Relaxed surfaces of Ba4BiO6 (R-3c)

Miller indices refer to the conventional cell with roughly a = 10.7 Å, c = 13.1 Å. A slab's termination, or an adsorbate's site, needn't be the most stable one. Unless it was free, the lattice is the bulk crystal's, which may come from another functional.

A (12-32) slab (24 Ba, 6 Bi and 36 O atoms, net moment 0.2 μB), relaxed in RPBE with the first 24 atoms held:
66
Lattice="10.7645 0 0 -0.1055 13.2906 0 0 0 25.1823" pbc="T T F"
Bi 5.329 2.201 11.027
Bi 5.277 8.846 11.027
O 7.295 0.991 11.374
Ba 9.948 0.152 11.478
O 4.059 0.346 11.653
Ba 2.559 11.226 11.69
O 10.536 10.327 11.936
O 3.312 8.111 12.049
Ba 4.513 5.517 12.379
O 5.347 10.691 12.454
Ba 7.994 3.301 12.591
O 9.389 5.616 12.62
O 6.547 7.631 12.562
Ba 7.941 9.946 12.591
O 10.589 2.556 12.728
Ba 0.659 7.73 12.804
O 1.86 5.136 13.134
O 5.4 2.92 13.246
Ba 2.612 2.021 13.492
O 1.112 12.901 13.529
Ba 5.988 13.095 13.704
O 8.641 12.256 13.808
Bi 10.659 4.401 14.155
Bi 10.606 11.046 14.155
Bi 10.42 12.951 7.933
Ba 4.604 4.763 8.588
O 2.446 5.604 8.577
Ba 8.136 2.513 8.76
O 5.332 1.429 8.866
O 10.735 1.48 8.935
O 8.693 12.391 8.971
Ba 2.481 7.92 9.16
Ba 2.761 1.104 9.299
O 9.164 4.492 9.279
O 0.98 12.002 9.268
Ba 9.875 9.789 9.559
O 4.185 10.137 9.738
Ba 6.125 12.166 9.725
O 5.117 7.033 9.868
O 0.112 7.62 10.199
O 7.245 9.464 10.154
Ba 0.723 4.658 10.261
Ba 8.067 6.417 10.376
O 3.392 3.253 10.541
O 6.37 4.118 10.541
Ba 4.452 9.004 14.577
O 1.851 9.838 14.599
O 9.44 9.007 14.656
Ba 8.119 6.71 14.809
O 8.762 3.873 14.999
O 4.012 0.983 15.383
Ba 9.907 1.075 15.385
O 0.963 3.116 15.505
O 0.044 6.161 15.497
O 5.262 11.156 15.663
O 5.773 7.056 15.899
Ba 5.747 2.623 16.035
Ba 2.894 12.219 16.007
O 7.481 0.7 16.098
O 10.558 11.652 16.31
Ba 0.663 8.628 16.458
Ba 7.575 11.625 16.537
Ba 1.841 4.862 17.059
O 2.849 7.33 17.206
O 4.363 4.607 17.351
Bi 4.81 6.634 17.692

A (12-32) slab (24 Ba, 6 Bi and 36 O atoms, net moment 0.1 μB), relaxed in RPBE with the first 43 atoms held:
66
Lattice="10.7645 0 0 -0.1055 13.2906 0 0 0 25.1823" pbc="T T F"
Bi 10.42 12.951 6.683
Ba 4.604 4.763 7.338
O 2.446 5.604 7.327
Ba 8.136 2.513 7.51
O 5.332 1.429 7.616
O 10.735 1.48 7.685
O 8.693 12.391 7.721
Ba 2.481 7.92 7.91
Ba 2.761 1.104 8.049
O 9.164 4.492 8.029
O 0.98 12.002 8.018
Ba 9.875 9.789 8.309
O 4.185 10.137 8.488
Ba 6.125 12.166 8.475
O 5.117 7.033 8.618
O 0.112 7.62 8.949
O 7.245 9.464 8.904
Ba 0.723 4.658 9.011
Ba 8.067 6.417 9.126
O 3.392 3.253 9.291
O 6.37 4.118 9.291
Bi 5.329 2.201 9.777
Bi 5.277 8.846 9.777
O 7.295 0.991 10.124
Ba 9.948 0.152 10.228
O 4.059 0.346 10.403
Ba 2.559 11.226 10.44
O 10.536 10.327 10.686
O 3.312 8.111 10.799
Ba 4.513 5.517 11.129
O 5.347 10.691 11.204
Ba 7.994 3.301 11.341
O 6.547 7.631 11.312
Ba 7.941 9.946 11.341
O 9.389 5.616 11.37
O 10.589 2.556 11.478
Ba 0.659 7.73 11.554
O 1.86 5.136 11.884
O 5.4 2.92 11.996
Ba 2.612 2.021 12.242
O 1.112 12.901 12.279
Ba 5.988 13.095 12.454
O 8.641 12.256 12.558
Bi 0.019 4.45 12.809
Bi -0.082 11.184 13.031
Ba 4.485 9.015 13.345
O 9.433 9.026 13.527
O 1.915 9.92 13.459
Ba 8.166 6.706 13.578
O 8.896 3.904 13.726
O 4.03 0.963 14.12
Ba 9.9 1.216 14.146
O 1.067 3.175 14.195
O 0.141 6.202 14.175
O 5.313 11.153 14.442
O 5.755 6.956 14.604
O 7.484 0.766 14.833
Ba 5.718 2.632 14.78
Ba 2.984 12.218 14.871
O 10.596 11.883 15.108
Ba 0.688 8.592 15.203
Ba 7.651 11.671 15.257
Ba 1.819 4.86 15.847
O 2.87 7.301 15.979
O 4.334 4.566 16.147
Bi 4.828 6.591 16.431

A (12-32) slab with C added as an adsorbate (24 Ba, 6 Bi, 1 C and 36 O atoms, net moment 3.8 μB), relaxed in RPBE with the first 43 atoms held:
67
Lattice="10.7645 0 0 -0.1055 13.2906 0 0 0 25.1823" pbc="T T F"
Bi 4.81 6.634 6.24
O 4.363 4.607 6.582
O 2.849 7.33 6.726
Ba 1.841 4.862 6.874
Ba 7.575 11.625 7.395
Ba 0.663 8.628 7.474
O 10.558 11.652 7.622
O 7.481 0.7 7.834
Ba 5.747 2.623 7.898
Ba 2.894 12.219 7.925
O 5.773 7.056 8.033
O 5.262 11.156 8.269
O 0.963 3.116 8.428
O 0.044 6.161 8.435
O 4.012 0.983 8.549
Ba 9.907 1.075 8.547
O 8.762 3.873 8.933
Ba 8.119 6.71 9.123
O 9.44 9.007 9.277
O 1.851 9.838 9.333
Ba 4.452 9.004 9.355
Bi 10.659 4.401 9.777
Bi 10.606 11.046 9.777
O 8.641 12.256 10.124
Ba 5.988 13.095 10.228
Ba 2.612 2.021 10.44
O 1.112 12.901 10.403
O 5.4 2.92 10.686
O 1.86 5.136 10.799
Ba 0.659 7.73 11.129
O 10.589 2.556 11.204
Ba 7.994 3.301 11.341
O 9.389 5.616 11.312
Ba 7.941 9.946 11.341
O 6.547 7.631 11.37
O 5.347 10.691 11.478
Ba 4.513 5.517 11.554
O 3.312 8.111 11.884
O 10.536 10.327 11.996
Ba 2.559 11.226 12.242
O 4.059 0.346 12.279
Ba 9.948 0.152 12.454
O 7.295 0.991 12.558
Bi 5.274 2.084 12.846
Bi 5.257 8.774 12.9
O 3.403 3.093 13.224
O 6.248 3.926 13.345
Ba 0.684 4.417 13.596
Ba 8.232 6.514 13.566
O 0.061 7.654 13.719
O 7.202 9.454 13.774
O 5.107 6.936 14.008
O 4.161 10.032 14.2
Ba 6.159 12.04 14.272
Ba 9.981 9.918 14.392
O 9.11 4.464 14.491
O 1.037 12.112 14.463
Ba 2.663 1.012 14.696
Ba 2.433 7.788 14.746
O 10.727 1.525 14.846
O 8.719 12.356 14.802
O 5.311 1.385 14.893
Ba 8.105 2.469 15.232
O 2.448 5.439 15.19
Ba 4.63 4.692 15.303
Bi 10.323 13.058 15.993
C 8.873 0.964 17.637

A (12-32) slab with C added as an adsorbate (24 Ba, 6 Bi, 1 C and 36 O atoms, net moment 0.1 μB), relaxed in RPBE with the first 43 atoms held:
67
Lattice="10.7645 0 0 -0.1055 13.2906 0 0 0 25.1823" pbc="T T F"
Bi 4.81 6.634 6.24
O 4.363 4.607 6.582
O 2.849 7.33 6.726
Ba 1.841 4.862 6.874
Ba 7.575 11.625 7.395
Ba 0.663 8.628 7.474
O 10.558 11.652 7.622
O 7.481 0.7 7.834
Ba 5.747 2.623 7.898
Ba 2.894 12.219 7.925
O 5.773 7.056 8.033
O 5.262 11.156 8.269
O 0.963 3.116 8.428
O 0.044 6.161 8.435
O 4.012 0.983 8.549
Ba 9.907 1.075 8.547
O 8.762 3.873 8.933
Ba 8.119 6.71 9.123
O 9.44 9.007 9.277
O 1.851 9.838 9.333
Ba 4.452 9.004 9.355
Bi 10.659 4.401 9.777
Bi 10.606 11.046 9.777
O 8.641 12.256 10.124
Ba 5.988 13.095 10.228
Ba 2.612 2.021 10.44
O 1.112 12.901 10.403
O 5.4 2.92 10.686
O 1.86 5.136 10.799
Ba 0.659 7.73 11.129
O 10.589 2.556 11.204
Ba 7.994 3.301 11.341
O 9.389 5.616 11.312
Ba 7.941 9.946 11.341
O 6.547 7.631 11.37
O 5.347 10.691 11.478
Ba 4.513 5.517 11.554
O 3.312 8.111 11.884
O 10.536 10.327 11.996
Ba 2.559 11.226 12.242
O 4.059 0.346 12.279
Ba 9.948 0.152 12.454
O 7.295 0.991 12.558
Bi 5.295 2.062 12.779
Bi 5.115 8.869 12.827
Ba 0.81 4.27 13.247
O 3.223 3.437 13.626
Ba 7.767 6.705 13.6
O 7.711 9.664 13.913
O 6.854 4.233 13.96
O 10.579 6.886 14.271
Ba 6.172 11.914 14.276
O 3.997 10.408 14.481
Ba 10.01 10.102 14.556
O 0.846 12.483 14.588
O 5.107 6.911 14.708
Ba 2.963 1.007 14.772
O 10.511 1.97 14.95
C 0.797 7.086 15.123
Ba 7.701 2.12 15.175
O 5.376 1.151 15.302
Ba 4.679 4.638 15.313
O 1.719 6.188 15.292
O 8.662 12.736 15.27
O 0.868 8.228 15.767
Ba 3.557 8.49 15.866
Bi 10.555 0.177 16.041

A (12-32) slab (24 Ba, 6 Bi and 36 O atoms, net moment 0.6 μB), relaxed in RPBE with the first 43 atoms held:
66
Lattice="10.7645 0 0 -0.1055 13.2906 0 0 0 25.1823" pbc="T T F"
Bi 4.81 6.634 6.24
O 4.363 4.607 6.582
O 2.849 7.33 6.726
Ba 1.841 4.862 6.874
Ba 7.575 11.625 7.395
Ba 0.663 8.628 7.474
O 10.558 11.652 7.622
O 7.481 0.7 7.834
Ba 5.747 2.623 7.898
Ba 2.894 12.219 7.925
O 5.773 7.056 8.033
O 5.262 11.156 8.269
O 0.963 3.116 8.428
O 0.044 6.161 8.435
O 4.012 0.983 8.549
Ba 9.907 1.075 8.547
O 8.762 3.873 8.933
Ba 8.119 6.71 9.123
O 9.44 9.007 9.277
O 1.851 9.838 9.333
Ba 4.452 9.004 9.355
Bi 10.659 4.401 9.777
Bi 10.606 11.046 9.777
O 8.641 12.256 10.124
Ba 5.988 13.095 10.228
Ba 2.612 2.021 10.44
O 1.112 12.901 10.403
O 5.4 2.92 10.686
O 1.86 5.136 10.799
Ba 0.659 7.73 11.129
O 10.589 2.556 11.204
Ba 7.994 3.301 11.341
O 9.389 5.616 11.312
Ba 7.941 9.946 11.341
O 6.547 7.631 11.37
O 5.347 10.691 11.478
Ba 4.513 5.517 11.554
O 3.312 8.111 11.884
O 10.536 10.327 11.996
Ba 2.559 11.226 12.242
O 4.059 0.346 12.279
Ba 9.948 0.152 12.454
O 7.295 0.991 12.558
Bi 5.27 2.127 12.849
Bi 5.248 8.785 12.913
O 3.362 3.146 13.297
O 6.286 4.001 13.373
Ba 8.12 6.439 13.537
Ba 0.691 4.538 13.591
O 0.058 7.611 13.742
O 7.273 9.483 13.805
O 5.101 6.935 14.057
O 4.147 10.102 14.223
Ba 6.109 12.043 14.193
Ba 9.874 9.807 14.378
O 9.106 4.403 14.501
Ba 2.727 1.089 14.686
Ba 2.441 7.834 14.748
O 0.966 12.047 14.656
O 5.299 1.429 14.995
O 10.737 1.509 15.016
O 8.671 12.441 14.97
Ba 8.06 2.441 15.114
Ba 4.599 4.714 15.322
O 2.421 5.499 15.281
Bi 10.402 12.979 16.007

A (12-32) slab with O added as an adsorbate (24 Ba, 6 Bi and 37 O atoms, net moment 0.3 μB), relaxed in RPBE with the first 43 atoms held:
67
Lattice="10.7645 0 0 -0.1055 13.2906 0 0 0 25.1823" pbc="T T F"
Bi 4.81 6.634 6.24
O 4.363 4.607 6.582
O 2.849 7.33 6.726
Ba 1.841 4.862 6.874
Ba 7.575 11.625 7.395
Ba 0.663 8.628 7.474
O 10.558 11.652 7.622
O 7.481 0.7 7.834
Ba 5.747 2.623 7.898
Ba 2.894 12.219 7.925
O 5.773 7.056 8.033
O 5.262 11.156 8.269
O 0.963 3.116 8.428
O 0.044 6.161 8.435
O 4.012 0.983 8.549
Ba 9.907 1.075 8.547
O 8.762 3.873 8.933
Ba 8.119 6.71 9.123
O 9.44 9.007 9.277
O 1.851 9.838 9.333
Ba 4.452 9.004 9.355
Bi 10.659 4.401 9.777
Bi 10.606 11.046 9.777
O 8.641 12.256 10.124
Ba 5.988 13.095 10.228
Ba 2.612 2.021 10.44
O 1.112 12.901 10.403
O 5.4 2.92 10.686
O 1.86 5.136 10.799
Ba 0.659 7.73 11.129
O 10.589 2.556 11.204
Ba 7.994 3.301 11.341
O 9.389 5.616 11.312
Ba 7.941 9.946 11.341
O 6.547 7.631 11.37
O 5.347 10.691 11.478
Ba 4.513 5.517 11.554
O 3.312 8.111 11.884
O 10.536 10.327 11.996
Ba 2.559 11.226 12.242
O 4.059 0.346 12.279
Ba 9.948 0.152 12.454
O 7.295 0.991 12.558
Bi 5.274 2.146 12.835
Bi 5.241 8.799 12.878
O 3.353 3.183 13.313
O 6.327 4.082 13.31
Ba 0.781 4.664 13.643
Ba 7.946 6.457 13.645
O 0.188 7.615 13.761
O 7.244 9.428 13.774
O 5.122 6.986 14.028
O 4.172 10.096 14.193
Ba 6.111 12.076 14.19
Ba 9.903 9.774 14.373
O 0.961 12.028 14.648
Ba 2.736 1.137 14.686
O 9.177 4.508 14.781
Ba 2.503 7.87 14.844
O 5.322 1.436 15.04
O 10.701 1.493 14.983
O 8.655 12.406 14.988
Ba 7.96 2.387 15.219
Ba 4.741 4.733 15.332
O 2.501 5.521 15.266
O 8.093 4.868 15.769
Bi 10.402 12.97 15.995

A (12-32) slab with O added as an adsorbate (24 Ba, 6 Bi and 37 O atoms, net moment 0.5 μB), relaxed in RPBE with the first 43 atoms held:
67
Lattice="10.7645 0 0 -0.1055 13.2906 0 0 0 25.1823" pbc="T T F"
Bi 4.81 6.634 6.24
O 4.363 4.607 6.582
O 2.849 7.33 6.726
Ba 1.841 4.862 6.874
Ba 7.575 11.625 7.395
Ba 0.663 8.628 7.474
O 10.558 11.652 7.622
O 7.481 0.7 7.834
Ba 5.747 2.623 7.898
Ba 2.894 12.219 7.925
O 5.773 7.056 8.033
O 5.262 11.156 8.269
O 0.963 3.116 8.428
O 0.044 6.161 8.435
O 4.012 0.983 8.549
Ba 9.907 1.075 8.547
O 8.762 3.873 8.933
Ba 8.119 6.71 9.123
O 9.44 9.007 9.277
O 1.851 9.838 9.333
Ba 4.452 9.004 9.355
Bi 10.659 4.401 9.777
Bi 10.606 11.046 9.777
O 8.641 12.256 10.124
Ba 5.988 13.095 10.228
Ba 2.612 2.021 10.44
O 1.112 12.901 10.403
O 5.4 2.92 10.686
O 1.86 5.136 10.799
Ba 0.659 7.73 11.129
O 10.589 2.556 11.204
Ba 7.994 3.301 11.341
O 9.389 5.616 11.312
Ba 7.941 9.946 11.341
O 6.547 7.631 11.37
O 5.347 10.691 11.478
Ba 4.513 5.517 11.554
O 3.312 8.111 11.884
O 10.536 10.327 11.996
Ba 2.559 11.226 12.242
O 4.059 0.346 12.279
Ba 9.948 0.152 12.454
O 7.295 0.991 12.558
Bi 5.241 2.126 12.831
Bi 5.244 8.78 12.89
O 3.41 3.284 13.204
O 6.321 4.054 13.333
Ba 7.994 6.394 13.516
Ba 0.63 4.644 13.602
O 0.269 7.567 13.77
O 7.218 9.405 13.794
O 5.039 6.913 14.05
O 4.109 10.04 14.222
Ba 6.049 12.06 14.195
Ba 9.888 9.745 14.381
O 9.097 4.433 14.525
Ba 2.565 7.838 14.786
O 0.85 11.807 14.808
O 10.625 1.35 14.895
Ba 2.6 1.604 14.98
O 5.289 1.613 15.018
O 8.569 12.3 14.992
Ba 8.079 2.415 15.081
Ba 4.745 4.618 15.322
O 2.356 5.429 15.596
O 2.298 3.977 15.924
Bi 10.303 12.879 16.02

A (12-32) slab with O added as an adsorbate (24 Ba, 6 Bi and 37 O atoms, net moment 0.4 μB), relaxed in RPBE with the first 43 atoms held:
67
Lattice="10.7645 0 0 -0.1055 13.2906 0 0 0 25.1823" pbc="T T F"
Bi 4.81 6.634 6.24
O 4.363 4.607 6.582
O 2.849 7.33 6.726
Ba 1.841 4.862 6.874
Ba 7.575 11.625 7.395
Ba 0.663 8.628 7.474
O 10.558 11.652 7.622
O 7.481 0.7 7.834
Ba 5.747 2.623 7.898
Ba 2.894 12.219 7.925
O 5.773 7.056 8.033
O 5.262 11.156 8.269
O 0.963 3.116 8.428
O 0.044 6.161 8.435
O 4.012 0.983 8.549
Ba 9.907 1.075 8.547
O 8.762 3.873 8.933
Ba 8.119 6.71 9.123
O 9.44 9.007 9.277
O 1.851 9.838 9.333
Ba 4.452 9.004 9.355
Bi 10.659 4.401 9.777
Bi 10.606 11.046 9.777
O 8.641 12.256 10.124
Ba 5.988 13.095 10.228
Ba 2.612 2.021 10.44
O 1.112 12.901 10.403
O 5.4 2.92 10.686
O 1.86 5.136 10.799
Ba 0.659 7.73 11.129
O 10.589 2.556 11.204
Ba 7.994 3.301 11.341
O 9.389 5.616 11.312
Ba 7.941 9.946 11.341
O 6.547 7.631 11.37
O 5.347 10.691 11.478
Ba 4.513 5.517 11.554
O 3.312 8.111 11.884
O 10.536 10.327 11.996
Ba 2.559 11.226 12.242
O 4.059 0.346 12.279
Ba 9.948 0.152 12.454
O 7.295 0.991 12.558
Bi 5.248 2.151 12.841
Bi 5.233 8.79 12.919
O 3.292 3.095 13.302
O 6.18 4.101 13.331
Ba 0.72 4.381 13.531
Ba 8.113 6.378 13.631
O -0.019 7.561 13.681
O 7.199 9.562 13.793
O 5.132 7.001 14.105
O 9.07 4.211 14.249
O 4.111 10.097 14.201
Ba 6.07 12.071 14.163
Ba 9.744 9.929 14.445
Ba 2.76 1.048 14.712
O 0.936 12.051 14.677
Ba 2.386 7.845 14.864
O 5.311 1.455 15.019
O 8.664 12.512 15.024
O 0.027 1.533 15.074
Ba 8.036 2.337 15.105
O 2.429 5.5 15.172
O 10.415 7.598 15.151
Ba 4.586 4.707 15.313
Bi 10.426 13.009 16.055

A (12-32) slab (24 Ba, 6 Bi and 36 O atoms, net moment 0.4 μB), relaxed in RPBE with the first 43 atoms held:
66
Lattice="10.7645 0 0 -0.1055 13.2906 0 0 0 25.1823" pbc="T T F"
Bi 4.81 6.634 6.24
O 4.363 4.607 6.582
O 2.849 7.33 6.726
Ba 1.841 4.862 6.874
Ba 7.575 11.625 7.395
Ba 0.663 8.628 7.474
O 10.558 11.652 7.622
O 7.481 0.7 7.834
Ba 5.747 2.623 7.898
Ba 2.894 12.219 7.925
O 5.773 7.056 8.033
O 5.262 11.156 8.269
O 0.963 3.116 8.428
O 0.044 6.161 8.435
O 4.012 0.983 8.549
Ba 9.907 1.075 8.547
O 8.762 3.873 8.933
Ba 8.119 6.71 9.123
O 9.44 9.007 9.277
O 1.851 9.838 9.333
Ba 4.452 9.004 9.355
Bi 10.659 4.401 9.777
Bi 10.606 11.046 9.777
O 8.641 12.256 10.124
Ba 5.988 13.095 10.228
Ba 2.612 2.021 10.44
O 1.112 12.901 10.403
O 5.4 2.92 10.686
O 1.86 5.136 10.799
Ba 0.659 7.73 11.129
O 10.589 2.556 11.204
Ba 7.994 3.301 11.341
O 9.389 5.616 11.312
Ba 7.941 9.946 11.341
O 6.547 7.631 11.37
O 5.347 10.691 11.478
Ba 4.513 5.517 11.554
O 3.312 8.111 11.884
O 10.536 10.327 11.996
Ba 2.559 11.226 12.242
O 4.059 0.346 12.279
Ba 9.948 0.152 12.454
O 7.295 0.991 12.558
Bi 5.275 2.145 12.859
Bi 5.252 8.789 12.9
O 3.355 3.19 13.34
O 6.311 4.054 13.376
Ba 0.702 4.604 13.623
Ba 8.078 6.416 13.55
O 0.095 7.608 13.739
O 7.238 9.436 13.783
O 5.1 6.967 14.046
O 4.166 10.093 14.2
Ba 6.11 12.094 14.19
Ba 9.869 9.785 14.371
O 9.127 4.441 14.578
Ba 2.732 1.097 14.674
O 0.977 12.005 14.677
Ba 2.455 7.868 14.781
O 5.296 1.414 15.03
O 10.71 1.468 15.001
O 8.676 12.375 14.952
Ba 8.077 2.468 15.124
Ba 4.589 4.709 15.325
O 2.424 5.539 15.323
Bi 10.394 12.943 16.003
